Relaxed crystal structures

Ti3O5 (C2/c), relaxed in PBE:
{"group": "C2/c", "cell": {"a": 10.168, "b": 5.058, "c": 7.25, "beta": 112.23}, "sites": [["Ti", "4a", 0, 0, 0], ["Ti", "8f", 0.1275, 0.4867, 0.2179], ["O", "4e", 0, 0.1866, 0.25], ["O", "8f", 0.0815, 0.3429, 0.9416], ["O", "8f", 0.1899, 0.163, 0.6545]]}

Sc2O3 (Pnma), relaxed in PBE:
{"group": "Pnma", "cell": {"a": 8.264, "b": 3.063, "c": 8.363}, "sites": [["Sc", "4c", 0.9964, 0.25, 0.3139], ["Sc", "4c", 0.3145, 0.25, 0.5107], ["O", "4c", 0.0484, 0.25, 0.8708], ["O", "4c", 0.8858, 0.25, 0.5616], ["O", "4c", 0.2261, 0.25, 0.1834]]}

Zr2O3 (Pnma), relaxed in PBE:
{"group": "Pnma", "cell": {"a": 6.254, "b": 3.063, "c": 11.85}, "sites": [["Zr", "4c", 0.0423, 0.25, 0.2184], ["Zr", "4c", 0.7551, 0.25, 0.5369], ["O", "4c", 0.0077, 0.25, 0.4032], ["O", "4c", 0.2131, 0.25, 0.7745], ["O", "4c", 0.4008, 0.25, 0.5813]]}
